Relaxed crystal structures

Mg(HSeO3)2 (P21/c), relaxed in r2SCAN:
{"group": "P2_1/c", "cell": {"a": 5.577, "b": 5.26, "c": 10.551, "beta": 120.9}, "sites": [["Mg", "2a", 0, 0, 0], ["H", "4e", 0.2967, 0.0397, 0.5273], ["Se", "4e", 0.3224, 0.6823, 0.3349], ["O", "4e", 0.1747, 0.5753, 0.7202], ["O", "4e", 0.2566, 0.7523, 0.9713], ["O", "4e", 0.3144, 0.2169, 0.5675]]}

MgSO4·H2O (C2/c), relaxed in r2SCAN:
{"group": "C2/c", "cell": {"a": 6.785, "b": 7.773, "c": 7.591, "beta": 117.31}, "sites": [["Mg", "4b", 0, 0.5, 0], ["S", "4e", 0, 0.1613, 0.25], ["O", "8f", 0.1746, 0.0536, 0.3986], ["O", "8f", 0.1006, 0.273, 0.1534], ["O", "4e", 0, 0.6314, 0.25], ["H", "8f", 0.1318, 0.7064, 0.2942]]}

MgSeO4·H2O (C2/c), relaxed in r2SCAN:
{"group": "C2/c", "cell": {"a": 6.953, "b": 8.148, "c": 7.686, "beta": 117.43}, "sites": [["Mg", "4b", 0, 0.5, 0], ["Se", "4e", 0, 0.1662, 0.25], ["O", "8f", 0.1861, 0.053, 0.4186], ["O", "8f", 0.117, 0.2831, 0.1504], ["O", "4e", 0, 0.6259, 0.25], ["H", "8f", 0.1282, 0.6986, 0.2975]]}

MgMoO4·H2O (C2/c), relaxed in r2SCAN:
{"group": "C2/c", "cell": {"a": 7.12, "b": 8.621, "c": 7.897, "beta": 117.66}, "sites": [["Mg", "4b", 0, 0.5, 0], ["Mo", "4e", 0, 0.1794, 0.25], ["O", "8f", 0.2008, 0.0647, 0.4245], ["O", "8f", 0.1203, 0.2951, 0.1417], ["O", "4e", 0, 0.6228, 0.25], ["H", "8f", 0.1236, 0.6926, 0.3036]]}

MgWO4·H2O (C2/c), relaxed in r2SCAN:
{"group": "C2/c", "cell": {"a": 7.147, "b": 8.657, "c": 7.932, "beta": 117.79}, "sites": [["Mg", "4b", 0, 0.5, 0], ["W", "4e", 0, 0.1799, 0.25], ["O", "8f", 0.2024, 0.065, 0.4251], ["O", "8f", 0.1191, 0.296, 0.1407], ["O", "4e", 0, 0.6227, 0.25], ["H", "8f", 0.123, 0.6922, 0.3045]]}

MgSeO4·H2O (C2/c), relaxed in PBEsol:
{"group": "C2/c", "cell": {"a": 6.867, "b": 8.222, "c": 7.687, "beta": 116.94}, "sites": [["Mg", "4b", 0, 0.5, 0], ["Se", "4e", 0, 0.169, 0.25], ["O", "8f", 0.1847, 0.0565, 0.4216], ["O", "8f", 0.1253, 0.2856, 0.1543], ["O", "4e", 0, 0.625, 0.25], ["H", "8f", 0.132, 0.6984, 0.2955]]}
